Relaxed surfaces of CoRhGe2 (Pmn21)

Miller indices refer to the conventional cell with roughly a = 3.2 Å, b = 5.5 Å, c = 6.2 Å. A slab's termination, or an adsorbate's site, needn't be the most stable one. Unless it was free, the lattice is the bulk crystal's, which may come from another functional.

A (101) slab (6 Co, 12 Ge and 6 Rh atoms), relaxed in RPBE with the first 14 atoms held:
24
Lattice="5.6065 0 0 0 7.1763 0 0 0 22.0883" pbc="T T F"
Ge 3.156 1.771 6.126
Ge 2.451 5.359 6.126
Co 1.4 3.321 6.802
Co 4.206 6.909 6.802
Rh 1.467 0.258 6.973
Rh 4.14 3.846 6.973
Ge 5.36 1.787 7.732
Ge 0.246 5.375 7.732
Ge 3.162 0.128 8.858
Ge 2.444 3.716 8.858
Co 1.383 1.673 9.661
Co 4.223 5.261 9.661
Rh 4.168 2.21 9.94
Rh 1.438 5.798 9.94
Ge 5.305 0.129 10.727
Ge 0.301 3.717 10.727
Ge 2.501 1.993 11.847
Ge 3.105 5.581 11.847
Co 4.296 3.527 12.563
Co 1.311 7.115 12.563
Rh 4.16 0.478 12.888
Rh 1.447 4.067 12.888
Ge 0.356 1.961 13.456
Ge 5.25 5.549 13.456

A (101) slab (6 Co, 12 Ge and 6 Rh atoms), relaxed in RPBE with the first 14 atoms held:
24
Lattice="5.6065 0 0 0 7.1763 0 0 0 22.0883" pbc="T T F"
Ge 0.357 1.973 6.13
Ge 5.25 5.561 6.13
Rh 4.164 0.49 6.707
Rh 1.443 4.078 6.707
Co 4.291 3.536 7.019
Co 1.316 7.124 7.019
Ge 2.499 2.002 7.741
Ge 3.107 5.591 7.741
Ge 5.327 0.142 8.858
Ge 0.28 3.73 8.858
Rh 4.168 2.21 9.648
Rh 1.438 5.798 9.648
Co 1.383 1.673 9.927
Co 4.223 5.261 9.927
Ge 3.13 0.143 10.685
Ge 2.477 3.732 10.685
Ge 5.358 1.777 11.849
Ge 0.248 5.365 11.849
Rh 1.463 0.248 12.596
Rh 4.143 3.837 12.596
Co 1.41 3.314 12.741
Co 4.197 6.903 12.741
Ge 3.154 1.761 13.433
Ge 2.452 5.349 13.433

A (101) slab with H added as an adsorbate (6 Co, 12 Ge, 1 H and 6 Rh atoms), relaxed in RPBE with the first 14 atoms held:
25
Lattice="5.6065 0 0 0 7.1763 0 0 0 22.0883" pbc="T T F"
Ge 3.156 1.771 6.126
Ge 2.451 5.359 6.126
Co 1.4 3.321 6.802
Co 4.206 6.909 6.802
Rh 1.467 0.258 6.973
Rh 4.14 3.846 6.973
Ge 5.36 1.787 7.732
Ge 0.246 5.375 7.732
Ge 3.162 0.128 8.858
Ge 2.444 3.716 8.858
Co 1.383 1.673 9.661
Co 4.223 5.261 9.661
Rh 4.168 2.21 9.94
Rh 1.438 5.798 9.94
Ge 5.293 0.124 10.74
Ge 0.295 3.718 10.721
Ge 2.502 2.022 11.815
Ge 3.114 5.558 11.818
Co 4.291 3.539 12.575
Co 1.356 7.14 12.646
Rh 1.443 4.065 12.874
Rh 4.113 0.469 12.97
Ge 0.328 1.973 13.441
Ge 5.261 5.553 13.472
H 2.502 0.2 13.783

A (101) slab with H added as an adsorbate (6 Co, 12 Ge, 1 H and 6 Rh atoms), relaxed in RPBE with the first 14 atoms held:
25
Lattice="5.6065 0 0 0 7.1763 0 0 0 22.0883" pbc="T T F"
Ge 0.357 1.973 6.13
Ge 5.25 5.561 6.13
Rh 4.164 0.49 6.707
Rh 1.443 4.078 6.707
Co 4.291 3.536 7.019
Co 1.316 7.124 7.019
Ge 2.499 2.002 7.741
Ge 3.107 5.591 7.741
Ge 5.327 0.142 8.858
Ge 0.28 3.73 8.858
Rh 4.168 2.21 9.648
Rh 1.438 5.798 9.648
Co 1.383 1.673 9.927
Co 4.223 5.261 9.927
Ge 3.123 0.144 10.695
Ge 2.471 3.73 10.699
Ge 5.347 1.721 11.826
Ge 0.227 5.395 11.809
Rh 1.46 0.221 12.622
Rh 4.222 3.796 12.707
Co 1.401 3.278 12.812
Co 4.183 6.884 12.752
Ge 2.454 5.312 13.43
Ge 3.148 1.727 13.473
H 0.034 3.625 13.735

A (101) slab with S added as an adsorbate (6 Co, 12 Ge, 6 Rh and 1 S atoms), relaxed in RPBE with the first 14 atoms held:
25
Lattice="5.6065 0 0 0 7.1763 0 0 0 22.0883" pbc="T T F"
Ge 3.156 1.771 6.126
Ge 2.451 5.359 6.126
Co 1.4 3.321 6.802
Co 4.206 6.909 6.802
Rh 1.467 0.258 6.973
Rh 4.14 3.846 6.973
Ge 5.36 1.787 7.732
Ge 0.246 5.375 7.732
Ge 3.162 0.128 8.858
Ge 2.444 3.716 8.858
Co 1.383 1.673 9.661
Co 4.223 5.261 9.661
Rh 4.168 2.21 9.94
Rh 1.438 5.798 9.94
Ge 0.282 3.721 10.719
Ge 5.286 0.134 10.8
Ge 2.484 2.008 11.785
Ge 3.129 5.54 11.805
Co 4.276 3.549 12.569
Co 1.371 7.028 12.58
Rh 1.422 4.04 12.854
Rh 4.111 0.55 13.117
Ge 5.232 5.543 13.492
Ge 0.463 1.923 13.68
S 2.221 0.506 14.54

A (101) slab with S added as an adsorbate (6 Co, 12 Ge, 6 Rh and 1 S atoms), relaxed in RPBE with the first 14 atoms held:
25
Lattice="5.6065 0 0 0 7.1763 0 0 0 22.0883" pbc="T T F"
Ge 0.357 1.973 6.13
Ge 5.25 5.561 6.13
Rh 4.164 0.49 6.707
Rh 1.443 4.078 6.707
Co 4.291 3.536 7.019
Co 1.316 7.124 7.019
Ge 2.499 2.002 7.741
Ge 3.107 5.591 7.741
Ge 5.327 0.142 8.858
Ge 0.28 3.73 8.858
Rh 4.168 2.21 9.648
Rh 1.438 5.798 9.648
Co 1.383 1.673 9.927
Co 4.223 5.261 9.927
Ge 2.498 3.736 10.71
Ge 3.07 0.155 10.76
Ge 5.451 1.837 11.771
Ge 0.33 5.314 11.841
Rh 4.171 3.79 12.601
Co 4.222 6.697 12.735
Co 1.46 3.32 12.78
Rh 1.345 0.307 13
Ge 2.474 5.302 13.536
Ge 3.328 1.698 13.574
S 5.148 0.358 14.543
